Relaxed point defects in CdSiP2 (I-42d)

Each is one defect in a periodic cell, named by the atoms that it adds and removes. Nearby atoms may have rearranged, and its site needn't be the most stable one. Unless it was free, the lattice is the bulk crystal's, which may come from another functional.

B in place of one Si atom (BCd12P24Si11, charge +1), loosely relaxed in r2SCAN:
48
Lattice="2.8473 -8.542 -5.2402 2.8473 8.542 -5.2402 8.542 -2.8473 5.2402" pbc="T T T"
Cd 5.709 -2.887 -7.84
Si 8.42 0.11 -7.84
P 6.534 -0.715 -6.655
P 4.835 0.722 -6.651
P 4.256 -4.523 -6.548
Si 5.697 -5.659 -5.264
Cd 2.915 -2.802 -5.167
Cd 8.456 2.828 -5.192
Cd 8.779 -3.127 -5.012
B 5.671 -0.013 -4.966
P 4.492 -7.023 -3.958
P 12.586 -4.353 -4.004
P 6.76 1.298 -3.993
P 6.824 -4.232 -3.916
P 10.321 -1.438 -3.879
P 4.607 -1.302 -3.947
P 4.577 4.256 -3.913
Cd 8.495 -0.036 -2.682
Cd 8.52 -5.706 -2.598
Cd 2.849 -5.612 -2.558
Si 11.512 -2.961 -2.621
Si 5.686 -2.76 -2.618
Cd 2.873 -0.02 -2.598
Si 5.692 2.742 -2.641
P 9.935 1.666 -1.403
P 7.165 3.936 -1.4
P 9.965 -9.694 -1.331
P 7.069 -7.387 -1.264
P 10.011 -4.009 -1.304
P 4.285 -3.929 -1.281
P 1.401 -1.688 -1.312
P 7.12 -1.662 -1.276
P 4.264 1.683 -1.274
Si 8.538 2.79 -0.051
Si 8.554 -8.544 -0.013
Si 2.826 -2.812 0.005
Si 8.557 -2.848 -0.025
Cd 5.647 -0.029 0.074
Cd 11.253 0.219 0.178
P 9.709 -7.116 1.316
P 7.38 -4.268 1.273
P 9.726 -1.45 1.319
P 7.375 1.417 1.308
P 3.887 -1.394 1.407
Si 8.538 -5.681 2.591
Cd 5.695 -2.817 2.581
Si 8.548 0.002 2.61
Cd 8.544 -2.826 5.22

B in place of one Si atom (BCd12P24Si11, atomic moments summing to 0.5 μB), loosely relaxed in r2SCAN:
48
Lattice="2.8473 -8.542 -5.2402 2.8473 8.542 -5.2402 8.542 -2.8473 5.2402" pbc="T T T"
Cd 5.739 -2.812 -7.808
Si 8.463 0.006 -7.799
Cd 5.653 2.825 -7.785
P 4.267 -4.534 -6.555
P 6.975 -1.03 -6.41
P 4.429 1.023 -6.423
Si 5.687 -5.7 -5.253
Cd 8.528 -2.826 -5.275
Cd 2.89 2.793 -5.273
Cd 2.905 -2.809 -5.188
B 5.694 -0.011 -5.223
Cd 8.455 2.826 -5.238
P 4.654 -1.292 -4.06
P 6.734 1.302 -4.072
P 4.508 -7.094 -3.914
P 6.847 -4.262 -3.94
P 12.561 -4.286 -3.929
P 10.269 -1.433 -3.911
P 4.531 4.271 -3.937
Si 5.681 -2.777 -2.685
Cd 2.896 -0.032 -2.688
Cd 8.489 0.033 -2.697
Si 5.69 2.767 -2.688
Cd 8.538 -5.687 -2.613
Si 11.462 -2.855 -2.557
Cd 8.52 5.689 -2.628
P 9.959 -9.701 -1.324
P 7.104 -7.388 -1.299
P 9.973 -4.001 -1.301
P 4.266 -3.944 -1.349
P 1.419 -1.673 -1.342
P 7.116 -1.676 -1.324
P 4.258 1.674 -1.318
P 9.967 1.67 -1.324
P 7.098 3.958 -1.346
Si 8.551 -8.542 -0.001
Si 2.828 -2.836 -0.021
Si 8.524 -2.848 -0.014
Cd 0.004 0.005 -0.002
Cd 5.664 -0.018 0.022
Si 8.536 2.834 -0.016
P 9.716 -7.119 1.319
P 7.35 -4.284 1.28
P 9.693 -1.435 1.303
P 7.374 1.418 1.307
P 3.942 -1.417 1.353
Si 8.529 -5.693 2.599
Si 8.54 -0.003 2.612

B in place of one Si atom (BCd24P48Si23, charge -1), relaxed in r2SCAN:
96
Lattice="-8.542 -8.542 -5.2402 -8.542 8.542 5.2402 -5.6947 5.6947 -10.4805" pbc="T T T"
P -12.549 -1.411 -14.401
Cd -14.267 -0.057 -13.033
P -18.483 1.686 -11.759
P -12.811 1.694 -11.79
P -12.947 -3.878 -11.666
Cd -11.447 -5.618 -10.526
Si -8.545 2.846 -10.476
Si -14.233 2.856 -10.487
Cd -5.695 5.688 -10.46
Cd -11.46 -0.057 -10.438
Cd -17.115 5.685 -10.437
P -13.201 -1.558 -9.297
P -9.698 -4.268 -9.175
P -15.385 1.429 -9.177
P -9.71 1.404 -9.19
P -13.07 4.292 -9.185
P -7.386 4.256 -9.157
P -15.382 7.131 -9.185
P -18.824 4.276 -9.115
P -9.638 7.123 -9.128
Cd -11.447 -2.812 -7.929
Si -14.23 -0.071 -7.934
Si -8.54 0.006 -7.862
Cd -17.083 2.844 -7.866
Cd -11.378 2.852 -7.867
Si -14.228 5.709 -7.866
Cd -17.086 8.543 -7.858
Cd -11.364 8.552 -7.858
Cd -5.66 2.909 -7.791
Si -20.004 5.698 -7.787
Si -8.467 5.697 -7.791
P -15.668 -1.156 -6.566
P -9.969 -1.174 -6.576
P -12.809 1.114 -6.612
P -7.118 1.162 -6.555
P -15.651 4.544 -6.56
P -12.806 6.863 -6.551
P -15.656 10.238 -6.552
P -9.951 -6.849 -6.547
P -9.958 4.535 -6.545
P -18.509 6.858 -6.55
P -6.983 6.729 -6.428
Cd -14.229 -2.84 -5.263
Si -17.084 0.007 -5.255
Si -11.379 -0.001 -5.267
Cd -14.225 2.815 -5.286
Cd -8.475 8.47 -5.278
Si -11.373 -5.685 -5.233
Cd -8.551 -2.849 -5.24
Si -5.695 0.01 -5.246
Cd -8.466 2.907 -5.203
Si -17.085 5.695 -5.245
Si -11.381 5.697 -5.242
B -5.696 5.695 -5.245
Cd -14.232 8.555 -5.227
Si -11.386 11.387 -5.223
P -6.725 4.406 -4.058
P -10.22 1.437 -3.961
P -12.55 4.257 -3.951
P -10.217 -4.276 -3.9
P -12.533 -1.419 -3.937
P -6.852 -1.418 -3.934
P -15.924 1.425 -3.936
P -4.536 1.433 -3.939
P -15.93 7.12 -3.934
P -10.232 7.122 -3.931
P -12.555 9.981 -3.905
Si -5.685 2.928 -2.688
Cd -8.477 5.669 -2.695
Si -11.387 -2.842 -2.608
Si -5.696 -2.838 -2.615
Cd -14.228 0.004 -2.621
Cd -8.538 0.021 -2.617
Cd -2.846 0.015 -2.627
Si -11.38 2.845 -2.633
Si -17.078 2.856 -2.625
Cd -14.232 5.694 -2.629
Si -11.384 8.547 -2.618
P -9.972 -1.667 -1.3
P -4.267 -1.679 -1.31
P -12.801 1.695 -1.303
P -7.092 1.736 -1.347
P -15.655 4.009 -1.311
P -9.948 4.021 -1.346
P -4.25 4.01 -1.317
P -12.81 7.386 -1.309
P -9.984 9.718 -1.297
Cd -5.666 0.049 0.004
Si -14.236 2.849 0.006
Si -8.532 2.861 -0.024
Cd -11.376 5.693 -0.012
P -13.079 4.282 1.308
P -7.377 4.274 1.306
P -9.689 7.124 1.307
Si -8.532 5.7 2.62
P -7.107 6.852 3.932
